Relaxed structures: amorphous SiO2/HfO2 with an oxide layer of 50% Li and 50% Tm

Each slab has the added oxide between SiO2 below and HfO2 above. Learned potentials melted, quenched and relaxed it. DFT then relaxed only its middle, for up to 12 steps.

A slab (Hf24Li4O104Si24Tm4), relaxed in r2SCAN:
160
Lattice="10.5 0 0 0 10.5 0 0 0 28" pbc="T T F"
O 1.71 0.561 5.065
O 2.025 3.406 5.193
O 9.518 6.581 5.445
O 8.828 3.955 5.504
O 2.77 6.049 5.455
O 10.242 9.147 5.539
O 4.935 7.755 5.568
O 2.35 8.626 5.573
Si 1.447 2 5.786
O 10.325 1.927 5.909
Si 1.227 9.735 5.908
O 7.623 1.511 6.014
Si 3.375 7.465 6.023
O 7.717 8.217 6.12
Si 2.111 4.739 6.169
Si 9.323 7.994 6.227
Si 8.882 2.516 6.281
Si 9.522 5.212 6.288
Si 6.15 8.318 6.539
O 5.924 9.937 6.632
O 0.576 4.932 6.667
Si 6.875 0.625 7.18
O 2.175 1.933 7.243
O 3.033 4.495 7.464
O 1.116 10.161 7.498
O 3.365 7.484 7.649
O 8.635 5.38 7.655
O 9.944 7.774 7.733
O 8.842 2.826 7.879
O 5.944 7.46 7.919
O 8.086 10.448 8.025
O 5.98 1.523 8.172
Si 1.67 0.915 8.396
Si 8.258 4.146 8.63
Si 4.543 7.228 8.738
O 6.67 3.954 8.854
O 0.126 1.173 9.074
Si 3.196 4.535 9.056
Si 9.256 0.199 9.207
Si 5.664 2.733 9.239
Si 0.053 7.938 9.232
O 4.113 3.21 9.343
O 4.253 5.748 9.353
O 1.635 8.22 9.497
O 2.742 0.811 9.562
O 1.697 4.643 9.729
O 9.797 9.268 9.729
O 9.336 4.219 9.858
O 4.224 8.167 10.017
O 10.275 6.581 10.071
Si 0.19 5.022 10.425
O 8.519 0.823 10.525
O 6.098 2.369 10.734
Si 2.727 8.265 10.701
Li 10.336 1.969 11.142
Si 2.679 0.728 11.215
O 7.584 8.866 11.315
O 2.769 9.64 11.511
O 2.324 7.166 11.83
Si 7.939 10.349 11.754
O 1.398 1.346 11.879
O 4.037 1.277 11.925
O 0.213 4.667 11.962
Si 5.581 1.725 12.111
O 6.598 0.511 12.402
Tm 7.209 7.083 12.363
O 7.827 5.114 12.773
O 5.317 6.166 12.885
O 9.114 10.451 12.881
O 5.541 2.661 13.421
Si 1.943 7.509 13.397
Li 1.453 0.351 13.525
O 1.052 8.872 13.494
Tm 9.714 5.354 13.727
O 8.901 7.374 13.683
O 3.396 7.741 14.15
O 6.038 8.218 14.145
O 1.151 6.377 14.214
Si 4.834 7.022 14.158
Hf 9.664 9.103 14.187
Tm 6.426 4.455 14.301
Tm 4.15 1.789 15.079
O 2.153 0.934 15.155
O 8.468 4.619 15.409
O 5.151 6.017 15.36
Si 6.36 9.245 15.388
O 7.937 9.64 15.43
O 5.261 10.451 15.424
O 5.096 3.53 15.9
O 10.455 9.795 15.876
Li 1.533 6.799 16.023
O 6.013 8.528 16.812
Hf 1.526 0.296 16.945
O 10.159 6.749 17
O 10.224 1.468 17.09
O 3.198 6.533 17.123
O 3.631 1.314 17.175
Hf 4.732 5.069 17.219
Hf 8.801 5.18 17.296
Hf 8.897 10.359 17.31
O 6.874 0.719 17.425
O 6.805 5.869 17.418
O 2.967 9.368 17.601
Hf 4.946 10.226 17.65
O 2.973 4.07 17.785
O 0.078 4.297 17.994
Li 1.63 5.284 17.979
O 8.261 3.461 18.285
O 0.216 9.58 18.281
O 8.291 8.755 18.36
O 5.329 3.543 18.621
Hf 6.704 7.475 18.645
Hf 10.187 2.556 18.738
Hf 3.336 7.662 18.719
Hf 10.168 7.733 18.736
Hf 6.825 2.209 18.779
Hf 3.492 2.524 18.774
O 1.585 1.55 18.987
O 5.101 8.823 19.069
O 8.649 1.089 19.239
O 4.915 6.305 19.157
O 8.567 6.38 19.227
O 1.508 6.782 19.236
O 5.035 1.051 19.284
O 3.286 2.337 20.883
O 6.786 2.344 20.888
O 10.28 2.341 20.877
O 3.295 7.585 20.878
O 6.801 7.592 20.882
O 10.285 7.587 20.873
O 3.291 5.058 21.079
O 6.79 5.065 21.085
O 10.29 5.059 21.075
O 3.293 10.31 21.07
O 6.791 10.314 21.078
O 10.288 10.313 21.067
Hf 1.539 0.925 21.356
Hf 5.041 0.928 21.369
Hf 8.539 0.932 21.363
Hf 1.54 6.171 21.36
Hf 5.041 6.176 21.368
Hf 8.543 6.18 21.364
Hf 3.287 3.587 22.471
Hf 6.788 3.594 22.475
Hf 10.286 3.588 22.467
Hf 3.292 8.839 22.461
Hf 6.796 8.842 22.467
Hf 10.291 8.841 22.457
O 1.531 2.291 22.832
O 5.034 2.294 22.845
O 8.539 2.299 22.84
O 1.54 7.544 22.827
O 5.046 7.545 22.837
O 8.551 7.548 22.839
O 1.538 4.735 22.895
O 5.035 4.737 22.899
O 8.54 4.742 22.896
O 1.542 9.985 22.882
O 5.041 9.985 22.891
O 8.544 9.992 22.889

A slab (Hf24Li4O104Si24Tm4), relaxed in r2SCAN:
160
Lattice="10.5 0 0 0 10.5 0 0 0 28" pbc="T T F"
O 8.546 9.016 5.002
O 9.991 1.163 5.199
O 8.214 6.169 5.232
O 1.482 3.083 5.627
O 9.409 3.753 5.644
O 6.736 4.058 5.828
Si 7.879 7.685 5.765
Si 9.007 10.452 5.753
O 2.165 5.665 5.911
O 6.249 7.796 5.921
O 7.59 0.715 5.97
Si 10.462 2.546 5.988
Si 8.198 4.75 6.074
O 4.088 3.887 6.248
O 3.49 7.952 6.214
Si 2.477 4.132 6.395
O 5.176 10.099 6.437
Si 4.969 8.501 6.659
Si 2.273 7.023 6.809
Si 5.566 3.624 6.876
O 0.841 7.789 6.858
Si 6.334 0.602 6.989
O 9.816 9.944 7.078
O 5.664 2.043 7.189
O 8.616 7.689 7.203
O 10.492 2.224 7.571
Si 10.016 8.405 7.579
O 8.33 4.993 7.691
O 2.137 4.033 7.98
O 4.992 8.235 8.247
O 5.89 4.426 8.275
O 2.608 6.528 8.334
O 6.987 0.029 8.354
Si 7.31 4.896 8.955
Si 0.013 1.56 9.052
Si 1.989 5.21 9.077
O 10.431 8.546 9.15
O 1.165 0.444 9.345
O 9.127 0.824 9.371
O 2.606 8.856 9.472
O 0.419 5.282 9.556
Si 4.253 8.958 9.552
O 8.325 3.823 9.748
Si 7.654 0.371 9.77
O 4.689 10.441 9.771
Si 1.139 9.373 9.912
Li 3.233 0.968 9.992
O 6.954 5.983 10.047
O 0.199 2.784 10.081
Si 9.913 4.187 10.291
O 3.021 4.902 10.273
Li 5.097 5.749 10.629
Li 6.884 7.767 10.605
O 4.734 7.919 10.754
O 7.636 9.623 10.88
O 7.282 1.434 11.043
O 2.966 2.262 11.187
Si 3.517 3.747 11.323
O 5.131 3.848 11.412
O 0.915 9.291 11.498
O 9.543 4.537 11.792
Tm 7.406 3.601 11.889
Si 7.673 0.217 12.176
Si 4.343 7.705 12.361
O 4.599 6.154 12.536
O 9.163 0.328 12.748
O 2.823 8.031 12.716
O 2.825 4.117 12.795
O 2.724 0.088 12.923
Si 1.776 9.277 12.934
O 0.533 2.208 13.055
Li 0.381 4.14 13.056
O 5.506 8.446 13.166
O 6.574 0.196 13.318
Hf 2.545 1.973 13.329
O 8.479 2.666 13.534
O 6.597 4.347 13.614
Si 9.68 1.583 13.695
Hf 4.71 4.596 13.806
O 4.325 2.596 14.309
O 0.916 9.173 14.262
Si 6.202 9.401 14.268
O 7.657 8.782 14.69
O 7.771 6.158 14.996
Tm 8.002 4.136 15.236
O 9.865 1.249 15.267
O 1.983 2.223 15.262
O 5.252 9.657 15.494
O 4.517 4.948 15.708
Si 8.081 7.537 15.668
O 10.048 4.188 15.874
O 9.618 7.558 16.2
Hf 3.674 2.856 16.255
Tm 0.464 9.256 16.363
Hf 0.387 2.409 16.626
O 1.882 3.946 17.078
O 7.024 4.288 17.101
Tm 0.422 5.872 17.129
O 1.706 7.648 17.074
O 7.191 7.763 17.067
O 6.972 0.401 17.241
O 1.079 0.603 17.322
O 3.812 1.222 17.283
O 4.644 7.498 17.337
Hf 5.616 9.38 17.463
Hf 5.383 5.618 17.639
O 4.452 3.762 17.955
O 9.32 2.427 18.065
O 9.324 9.399 18.317
O 9.26 5.865 18.468
Hf 2.558 0.519 18.722
Hf 8.159 0.677 18.684
Hf 2.969 7.703 18.676
O 4.035 9.522 18.688
Hf 8.079 4.057 18.762
Hf 8.345 7.736 18.796
Hf 2.762 4.256 18.905
O 1.483 5.851 19.133
O 3.988 5.912 19.077
O 6.779 5.805 19.209
O 6.865 9.242 19.245
O 1.831 2.39 19.278
O 7.049 2.369 19.315
O 1.622 9.275 19.284
O 2.794 0.595 20.889
O 8.046 0.597 20.897
O 2.793 4.099 20.89
O 8.043 4.101 20.897
O 2.795 7.598 20.889
O 8.046 7.596 20.896
O 0.267 0.603 21.088
O 5.519 0.605 21.088
O 0.265 4.102 21.085
O 5.518 4.104 21.089
O 0.268 7.601 21.087
O 5.519 7.604 21.09
Hf 1.381 2.353 21.373
Hf 6.633 2.353 21.38
Hf 1.382 5.852 21.373
Hf 6.633 5.853 21.382
Hf 1.383 9.352 21.374
Hf 6.634 9.353 21.381
Hf 4.045 0.601 22.474
Hf 9.298 0.602 22.48
Hf 4.046 4.102 22.474
Hf 9.298 4.101 22.48
Hf 4.046 7.602 22.475
Hf 9.298 7.601 22.479
O 2.751 2.35 22.844
O 2.753 5.853 22.845
O 2.753 9.35 22.847
O 5.192 2.352 22.902
O 8.002 2.353 22.853
O 10.444 2.353 22.901
O 5.193 5.852 22.902
O 8.003 5.854 22.856
O 10.446 5.851 22.9
O 8.004 9.349 22.854
O 5.192 9.354 22.901
O 10.445 9.353 22.9

A slab (Hf24Li4O104Si24Tm4), relaxed in r2SCAN:
160
Lattice="10.5 0 0 0 10.5 0 0 0 28" pbc="T T F"
O 1.194 2.421 5.032
O 9.444 0.815 5.391
O 1.853 4.984 5.414
O 3.773 2.955 5.457
O 1.628 7.661 5.51
Si 2.246 3.444 5.75
O 3.962 6.274 5.736
O 5.391 8.342 5.666
O 7.312 9.922 5.691
O 5.031 0.62 5.806
O 1.341 10.381 5.811
Si 0.433 1.247 5.854
O 9.752 8.802 5.98
Si 2.404 6.354 6.105
O 6.418 5.698 6.237
Si 0.856 8.887 6.248
Si 8.786 10.09 6.243
Si 5.823 9.786 6.279
Si 4.861 2.137 6.364
O 6.269 3.005 6.376
Si 5.295 6.881 6.379
Si 6.443 4.4 7.229
O 2.088 3.343 7.348
O 0.125 1.775 7.357
O 2.34 6.485 7.734
O 1.108 8.76 7.846
O 4.353 1.982 7.915
O 5.719 9.681 7.908
O 8.699 10.322 7.859
O 5.27 7.155 7.981
O 5.158 4.375 8.225
Si 0.986 2.712 8.337
O 7.704 4.504 8.26
Si 1.553 7.498 8.747
Si 5.941 8.342 8.837
Si 4.396 3.164 9.005
O 0.121 3.906 8.984
O 0.237 6.656 9.171
O 7.573 8.375 9.197
Si 8.63 9.704 9.345
O 1.256 1.636 9.514
O 2.993 3.66 9.692
Si 7.734 4.639 9.902
Si 0.077 5.235 9.905
O 10.229 9.766 9.875
O 2.473 7.619 10.049
O 4.935 8.618 10.108
O 2.54 10.074 10.127
Si 1.048 0.225 10.275
O 5.157 2.528 10.267
O 7.866 0.125 10.417
O 9.087 5.287 10.486
O 6.485 5.505 10.482
O 7.649 3.158 10.579
Si 3.409 8.797 10.68
Si 2.766 4.382 11.129
O 1.251 5.109 11.077
O 3.99 5.417 11.305
Si 6.316 2.692 11.364
O 0.879 0.603 11.833
Si 5.541 5.397 11.824
Si 7.569 0.104 12.021
O 6.481 1.341 12.189
O 3.449 8.833 12.291
O 5.834 3.852 12.416
O 2.538 3.558 12.502
O 6.881 9.311 12.592
O 8.901 0.554 12.807
O 5.835 6.457 12.937
Si 10.463 0.402 13.168
Li 2.461 1.843 13.602
Hf 1.319 4.914 13.582
O 9.964 5.614 13.653
Tm 5.102 9.561 13.67
O 2.271 6.456 13.897
O 0.356 9.533 13.873
O 0.362 1.754 14.029
Tm 2.185 8.566 14.143
Li 5.183 2.824 14.439
O 3.172 10.473 14.445
O 5.995 0.685 14.804
Tm 5.791 6.434 15.005
Si 9.252 5.863 15.065
O 4.484 8.093 15.103
O 4.705 4.652 15.23
O 7.996 6.907 15.161
O 3.473 2.34 15.271
O 1.367 4.052 15.391
O 8.829 4.296 15.557
Hf 10.238 2.579 15.73
O 8.695 1.457 16.177
Hf 3.077 0.651 16.299
O 10.14 6.481 16.289
Hf 6.895 0.669 16.438
Hf 3.325 4.036 16.36
O 1.129 1.494 16.749
Li 3.456 7.855 16.693
O 2.097 9.27 16.77
O 6.358 2.61 16.997
O 6.743 5.734 17
O 7.016 9.148 16.977
O 2.54 5.873 17.133
Hf 8.227 7.417 17.294
O 4.769 0.187 17.377
Hf 7.858 4.168 17.453
O 10.141 3.434 17.78
O 3.264 2.329 17.901
O 9.728 8.581 17.956
Tm 0.375 5.657 18.195
O 4.5 4.449 18.26
O 8.798 5.719 18.375
O 4.378 7.696 18.405
Hf 0.985 9.144 18.417
Hf 1.237 2.375 18.58
Hf 5.735 9.211 18.607
Hf 5.292 2.44 18.661
Li 6.294 5.836 18.891
Hf 3.454 6 18.857
O 6.539 0.648 19.078
O 1.672 7.383 19.125
O 7.013 7.678 19.091
O 1.516 0.47 19.165
O 6.83 3.846 19.178
O 1.826 4.258 19.164
O 0.305 2.321 20.77
O 5.555 2.32 20.772
O 0.304 5.823 20.769
O 5.554 5.822 20.771
O 0.304 9.323 20.769
O 5.553 9.32 20.769
O 2.833 2.314 20.967
O 8.082 2.315 20.967
O 2.832 5.812 20.966
O 8.083 5.813 20.968
O 2.832 9.314 20.966
O 8.082 9.314 20.966
Hf 1.719 0.564 21.255
Hf 6.969 0.563 21.254
Hf 1.72 4.064 21.255
Hf 6.97 4.065 21.256
Hf 1.72 7.564 21.253
Hf 6.97 7.564 21.255
Hf 4.305 2.313 22.357
Hf 9.556 2.314 22.356
Hf 4.305 5.813 22.356
Hf 9.556 5.814 22.355
Hf 4.306 9.312 22.354
Hf 9.555 9.314 22.355
O 0.351 0.569 22.728
O 5.601 0.565 22.727
O 0.351 4.069 22.725
O 5.6 4.068 22.727
O 0.351 7.569 22.725
O 5.601 7.568 22.728
O 3.16 0.563 22.781
O 8.41 0.564 22.779
O 3.159 4.062 22.781
O 8.41 4.064 22.783
O 3.16 7.562 22.779
O 8.411 7.564 22.78

A slab (Hf24Li4O104Si24Tm4), relaxed in r2SCAN:
160
Lattice="10.5 0 0 0 10.5 0 0 0 28" pbc="T T F"
O 5.556 5.339 5.211
O 2.915 6.08 5.238
O 4.749 7.971 5.332
O 3.831 10.454 5.25
O 6.627 9.704 5.354
O 1.243 9.675 5.485
Si 4.431 6.442 5.716
O 7.293 3.114 5.763
O 9.223 9.119 5.753
Si 5.069 9.499 5.79
O 1.045 4.351 5.872
O 0.517 7.113 5.87
Si 2.395 0.167 6.049
O 1.891 1.73 6.103
Si 1.555 5.878 6.127
O 9.864 2.401 6.174
Si 6.113 4.17 6.209
Si 0.204 8.68 6.262
Si 7.862 9.688 6.431
Si 0.844 2.901 6.608
Si 8.362 2.306 6.741
O 4.822 3.277 6.682
O 8.015 0.734 6.92
O 4.457 6.346 7.331
O 5.171 9.845 7.389
O 6.718 4.893 7.548
O 2.683 10.059 7.535
O 7.599 8.615 7.646
O 1.917 5.953 7.709
O 0.293 8.938 7.869
O 8.348 3.036 8.211
O 0.941 3.118 8.222
Si 4.509 2.993 8.261
Si 3.371 5.82 8.393
Si 4.021 10.445 8.371
O 3.85 1.557 8.46
Si 7.117 3.914 8.792
O 3.652 4.265 8.811
Li 0.314 7.051 8.787
O 10.409 0.93 9.058
O 5.881 2.933 9.107
Si 7.967 8.075 9.135
Si 10.271 9.829 9.19
O 9.076 6.953 9.328
Si 0.708 2.26 9.597
O 3.789 6.712 9.682
O 8.769 9.454 9.679
O 6.496 7.589 9.764
O 4.031 9.807 9.827
O 7.524 4.689 10.133
O 0.941 9.222 10.11
Si 5.175 7.028 10.535
O 1.976 1.818 10.554
O 0.146 3.267 10.775
Li 9.434 6.694 11.21
O 5.483 5.649 11.417
Si 4.077 9.557 11.426
Si 7.066 5.148 11.625
O 4.718 8.083 11.64
Si 1.05 9.078 11.697
Si 1.471 2.874 11.803
O 0.598 7.528 11.924
O 2.602 9.369 12.119
O 4.981 0.127 12.162
O 2.533 3.978 12.179
O 7.928 6.335 12.305
O 0.098 10.151 12.391
O 7.263 3.985 12.718
O 0.875 2.049 13.076
O 0.069 5.323 13.171
O 6.904 9.08 13.304
Li 6.049 2.697 13.422
Tm 3.947 5.073 13.416
Si 0.875 6.706 13.372
Si 5.949 10.399 13.512
O 2.481 6.708 13.572
Si 0.427 0.604 13.693
O 6.809 1.176 13.751
Hf 8.817 4.764 13.902
O 4.749 3.506 14.364
O 5.21 6.695 14.512
Hf 6.944 7.534 14.454
O 0.377 7.651 14.54
O 1.557 10.36 14.578
O 9.72 0.594 14.732
Tm 2.758 8.652 14.745
O 4.853 9.987 14.679
Li 8.142 1.544 14.934
O 8.467 6.295 15.053
O 9.125 3.361 15.166
O 3.512 5.285 16.293
O 6.598 8.226 16.308
Tm 4.856 3.335 16.446
O 3.796 1.407 16.505
O 6.408 1.551 16.499
O 1.407 8.677 16.535
Hf 0.138 10.411 16.498
O 1.171 1.739 16.565
O 0.695 4.991 16.594
O 6.231 5.128 16.573
Tm 10.326 7.039 16.618
O 3.95 8.531 16.554
Hf 5.035 10.431 16.75
Hf 4.886 6.671 16.806
Hf 10.288 3.166 16.868
O 9.23 8.998 17.011
O 9.242 1.232 17.3
O 8.667 3.569 17.991
Hf 2.251 5.089 18.009
O 8.671 6.626 17.96
Hf 2.493 1.594 18.111
Hf 7.515 1.745 18.117
O 3.413 3.407 18.137
Hf 7.648 8.4 18.068
Hf 7.398 5.083 18.158
Hf 2.527 8.566 18.203
O 3.537 6.752 18.356
O 3.695 10.299 18.38
O 6.542 10.259 18.393
O 1.016 6.909 18.524
O 1.058 10.354 18.493
O 0.937 3.324 18.612
O 6.21 3.322 18.589
O 6.175 6.887 18.555
O 2.149 1.584 20.221
O 7.399 1.584 20.219
O 2.15 5.084 20.223
O 7.4 5.086 20.22
O 2.153 8.579 20.225
O 7.401 8.582 20.221
O 4.872 1.592 20.414
O 10.122 1.583 20.413
O 4.871 5.095 20.416
O 10.123 5.087 20.417
O 4.872 8.59 20.416
O 10.124 8.584 20.416
Hf 0.737 3.335 20.703
Hf 5.987 3.343 20.702
Hf 0.741 6.836 20.708
Hf 5.99 6.841 20.705
Hf 0.738 10.335 20.703
Hf 5.987 10.34 20.702
Hf 3.402 1.59 21.805
Hf 8.65 1.583 21.803
Hf 3.402 5.091 21.808
Hf 8.652 5.085 21.805
Hf 3.405 8.588 21.809
Hf 8.653 8.584 21.805
O 2.106 3.341 22.178
O 4.548 3.342 22.229
O 7.356 3.339 22.177
O 9.797 3.333 22.226
O 2.111 6.835 22.184
O 4.554 6.843 22.235
O 7.36 6.836 22.179
O 9.802 6.836 22.233
O 2.106 10.34 22.178
O 4.548 10.342 22.227
O 7.355 10.338 22.177
O 9.797 10.334 22.227

A slab (Hf24Li4O104Si24Tm4), relaxed in r2SCAN:
160
Lattice="10.5 0 0 0 10.5 0 0 0 28" pbc="T T F"
O 7.792 6.409 5.297
O 9.318 0.576 5.411
O 6.5 4.325 5.45
O 5.131 6.697 5.405
O 0.735 9.336 5.435
O 4.4 3.028 5.487
O 9.634 3.344 5.581
O 7.236 1.981 5.736
O 1.735 3.892 5.672
O 2.828 7.731 5.694
O 10.344 5.91 5.788
Si 6.416 5.857 5.872
Si 8.843 1.992 6.071
Si 5.953 2.95 6.052
O 9.013 8.357 6.05
Si 9.833 9.723 6.147
Si 0.259 4.372 6.191
Si 9.035 6.769 6.253
Si 2.049 9.017 6.292
Si 3.193 3.701 6.4
O 2.794 10.474 6.399
Si 3.943 6.858 6.507
O 3.531 5.275 6.881
O 3.059 2.506 7.523
O 6.294 5.914 7.501
O 9.304 1.963 7.64
O 5.747 2.725 7.641
O 4.352 7.884 7.744
O 9.842 10.011 7.747
Si 2.815 0.906 7.752
O 0.318 4.396 7.819
O 8.743 6.346 7.825
O 1.593 8.544 7.775
O 1.346 0.961 8.443
Si 10.226 0.905 8.474
O 3.918 0.04 8.637
Si 7.461 5.685 8.603
O 7.516 4.09 8.92
Si 4.356 8.994 8.932
Si 6.191 3.136 9.179
O 1.773 6.124 9.204
Si 1.768 7.799 9.222
Si 0.487 5.013 9.331
O 5.856 9.006 9.502
Li 3.723 5.507 9.796
O 6.925 6.544 9.838
O 5.118 4.151 9.939
O 3.205 8.255 9.879
O 9.926 1.313 10.013
O 8.489 8.471 10.027
O 9.857 5.963 10.093
O 6.387 1.9 10.151
O 0.747 3.715 10.246
O 0.567 8.267 10.153
Si 6.937 8.086 10.344
Si 9.7 7.547 10.618
Si 0.436 2.231 10.982
O 1.768 1.519 11.422
Li 7.936 1.917 11.44
O 4.555 6.085 11.434
Si 5.453 4.713 11.548
Tm 5.088 1.193 11.864
O 6.457 8.186 11.851
O 6.964 4.712 11.959
O 3.959 9.821 12.042
O 9.858 2.523 12.209
O 9.426 7.49 12.211
Hf 4.531 7.959 12.346
O 4.585 3.603 12.435
Li 8.61 5.209 12.601
O 6.864 1.115 12.819
O 0.508 9.508 12.766
Tm 2.087 0.339 13.26
Si 9.844 8.647 13.374
O 2.773 7.103 13.471
O 3.874 1.577 13.642
O 0.071 4.611 13.578
Si 10.411 2.991 13.733
Si 4.148 3.139 13.992
O 1.079 1.998 14.171
O 8.785 9.586 14.197
O 4.933 8.144 14.285
Tm 7.788 0.963 14.638
O 10.122 7.617 14.619
O 2.886 3.944 14.651
Tm 1.125 6.053 14.698
O 9.206 2.726 14.836
Si 3.412 7.892 14.765
O 5.448 3.169 14.967
O 2.45 9.194 14.987
O 3.129 7.007 16.097
Hf 9.356 8.753 16.325
O 0.61 4.847 16.439
O 7.657 10.01 16.439
O 7.528 2.098 16.544
Hf 2.341 3.459 16.599
O 0.45 10.048 16.668
O 4.102 4.569 16.844
O 7.515 4.624 16.776
Hf 9.234 3.316 16.91
Hf 5.831 3.396 16.916
O 0.525 7.459 16.871
O 3.427 1.906 17.021
O 4.05 9.489 17.011
O 0.651 2.369 17.128
Hf 2.14 8.773 17.055
Li 5.823 8.752 17.09
O 8.472 7.32 17.32
O 5.723 7.029 17.823
Hf 7.491 0.639 18.114
Hf 4.178 0.492 18.233
O 5.751 1.814 18.196
Hf 0.671 5.95 18.201
Hf 4.053 6.029 18.171
Hf 7.408 6.008 18.243
Hf 0.318 0.756 18.286
O 9.118 1.916 18.395
O 2.19 4.566 18.527
O 2.381 7.161 18.486
O 9.379 4.827 18.566
O 9.262 9.881 18.583
O 2.183 10.232 18.637
O 5.771 4.64 18.687
O 5.919 9.879 18.678
O 0.531 8.142 20.247
O 4.032 8.143 20.246
O 7.533 8.143 20.248
O 0.531 2.89 20.255
O 4.028 2.892 20.255
O 7.529 2.892 20.256
O 0.531 0.169 20.444
O 4.036 0.17 20.443
O 7.534 0.172 20.441
O 0.531 5.417 20.445
O 4.028 5.417 20.442
O 7.53 5.419 20.444
Hf 2.279 4.3 20.737
Hf 5.779 4.303 20.734
Hf 9.279 4.303 20.736
Hf 2.283 9.555 20.727
Hf 5.784 9.555 20.728
Hf 9.281 9.554 20.73
Hf 0.531 1.637 21.838
Hf 4.034 1.638 21.837
Hf 7.533 1.638 21.838
Hf 0.532 6.89 21.832
Hf 4.03 6.89 21.83
Hf 7.531 6.891 21.832
O 2.279 2.931 22.213
O 5.776 2.935 22.21
O 9.283 2.933 22.21
O 2.28 8.183 22.199
O 5.781 8.186 22.202
O 9.284 8.184 22.204
O 2.284 0.488 22.257
O 5.786 0.491 22.259
O 9.279 0.489 22.262
O 2.281 5.741 22.262
O 5.779 5.745 22.256
O 9.28 5.743 22.259

A slab (Hf24Li4O104Si24Tm4), relaxed in r2SCAN:
160
Lattice="10.5 0 0 0 10.5 0 0 0 28" pbc="T T F"
O 3.676 7.601 5.107
O 3.082 10.198 5.24
O 5.307 5.463 5.322
O 2.122 2.226 5.403
O 2.661 4.949 5.397
O 0.123 4.007 5.598
O 5.762 9.239 5.614
Si 3.829 6.07 5.704
O 0.396 0.261 5.831
O 7.292 7.121 5.847
Si 4.127 9.036 5.786
O 7.866 4.524 5.856
O 8.358 9.813 5.91
Si 1.979 0.696 5.979
O 8.884 2.026 5.956
Si 1.704 3.715 5.96
Si 6.698 5.622 6.203
Si 9.169 3.607 6.281
Si 7.172 8.71 6.279
Si 9.377 0.523 6.409
O 3.804 6.419 7.287
O 4.008 9.13 7.402
O 2.336 0.606 7.574
O 1.901 3.538 7.563
O 6.119 5.39 7.755
O 9.402 3.874 7.866
O 7.287 8.563 7.913
O 9.405 0.626 8.036
O 8.967 6.445 8.15
Si 3.455 10.267 8.398
Si 4.685 5.792 8.478
Si 9.754 5.168 8.771
O 0.86 5.498 8.823
Si 8.414 7.812 8.824
O 4.608 0.813 8.921
Si 2.016 4.306 8.948
O 9.749 8.805 8.99
O 3.58 4.699 9.082
Li 1.846 7.696 9.25
Si 9.669 10.398 9.45
O 2.759 9.352 9.555
O 4.96 6.688 9.775
O 1.352 3.343 10.048
O 0.446 0.687 10.075
O 9.172 5.052 10.304
O 7.986 7.416 10.34
Si 4.495 1.484 10.434
O 2.841 1.298 10.563
O 8.533 10.397 10.587
Si 1.352 1.883 10.735
O 2.534 6.682 10.87
O 5.065 2.822 10.976
Si 8.961 6.417 11.208
Si 4.191 6.763 11.232
O 10.447 7.072 11.334
O 4.845 0.346 11.585
Tm 3.009 9.759 11.645
O 7.591 1.984 11.84
O 4.457 8.223 11.802
Li 5.965 9.269 11.845
Si 8.223 0.54 12.08
Si 1.376 6.767 12.062
O 1.131 1.987 12.282
Li 7.854 3.787 12.253
O 4.576 5.603 12.258
O 8.236 6.093 12.586
O 1.803 8.22 12.748
O 7.101 10.189 12.906
O 9.464 0.477 13.138
Tm 5.809 1.883 13.054
O 1.406 5.628 13.112
O 6.285 3.967 13.524
O 9.011 3.458 13.65
Si 5.233 5.188 13.726
Hf 10.487 2.229 13.915
O 2.723 10.056 14.01
O 6.156 6.5 14.148
Si 7.768 6.572 14.111
Si 2.18 8.508 14.358
O 8.37 8.037 14.488
O 6.969 1.632 14.827
O 4.086 4.822 14.789
Tm 8.133 10.371 14.944
O 0.828 3.705 15.041
O 3.424 7.691 14.977
O 4.082 1.676 15.146
Tm 2.021 5.488 15.145
O 0.863 7.994 15.107
O 8.507 5.683 15.248
Si 2.873 0.628 15.314
O 1.409 1.277 15.345
Hf 7.996 3.281 15.399
O 9.419 1.663 15.578
Hf 9.639 7.407 16.087
O 6.309 3.697 16.514
O 5.906 9.566 16.536
O 2.947 9.963 16.504
O 9.32 9.33 16.603
Hf 0.87 2.732 16.833
Hf 4.447 3.092 16.847
O 2.557 4.176 16.79
Hf 4.322 8.259 16.808
O 0.424 6.009 16.925
O 9.359 3.592 17.071
O 5.671 6.929 17.537
O 2.697 1.886 17.603
O 2.985 7.041 17.657
O 8.644 6.851 17.831
O 5.271 1.741 18.027
O 7.886 1.036 18.111
O 0.412 1.141 18.066
Li 6.982 2.888 18.157
Hf 6.139 0.03 18.259
Hf 9.601 5.082 18.272
Hf 9.45 10.332 18.32
Hf 2.313 0.124 18.402
Hf 2.585 5.318 18.424
O 4.21 4.25 18.785
O 4.217 9.466 18.757
O 0.848 4.158 18.874
O 7.686 4.684 18.935
Hf 6.932 6.717 18.867
O 0.792 9.326 18.911
O 7.618 8.992 18.958
O 2.53 0.156 20.517
O 6.03 0.158 20.512
O 9.521 0.158 20.514
O 2.531 5.407 20.522
O 6.034 5.41 20.524
O 9.523 5.408 20.526
O 2.534 2.878 20.711
O 6.031 2.881 20.716
O 9.529 2.882 20.714
O 2.533 8.128 20.713
O 6.035 8.128 20.716
O 9.532 8.128 20.713
Hf 0.782 3.995 21.003
Hf 4.283 3.995 21.004
Hf 7.78 3.998 21.007
Hf 0.781 9.243 20.999
Hf 4.285 9.242 20.997
Hf 7.782 9.244 20.997
Hf 2.532 1.406 22.101
Hf 6.03 1.404 22.1
Hf 9.528 1.407 22.1
Hf 2.533 6.658 22.105
Hf 6.034 6.657 22.11
Hf 9.531 6.659 22.109
O 0.774 0.111 22.47
O 4.284 0.108 22.47
O 7.777 0.111 22.472
O 0.783 2.551 22.523
O 4.279 2.55 22.53
O 7.78 2.553 22.53
O 0.783 5.361 22.477
O 4.282 5.361 22.479
O 7.779 5.361 22.488
O 0.782 7.804 22.528
O 4.283 7.803 22.528
O 7.785 7.806 22.532
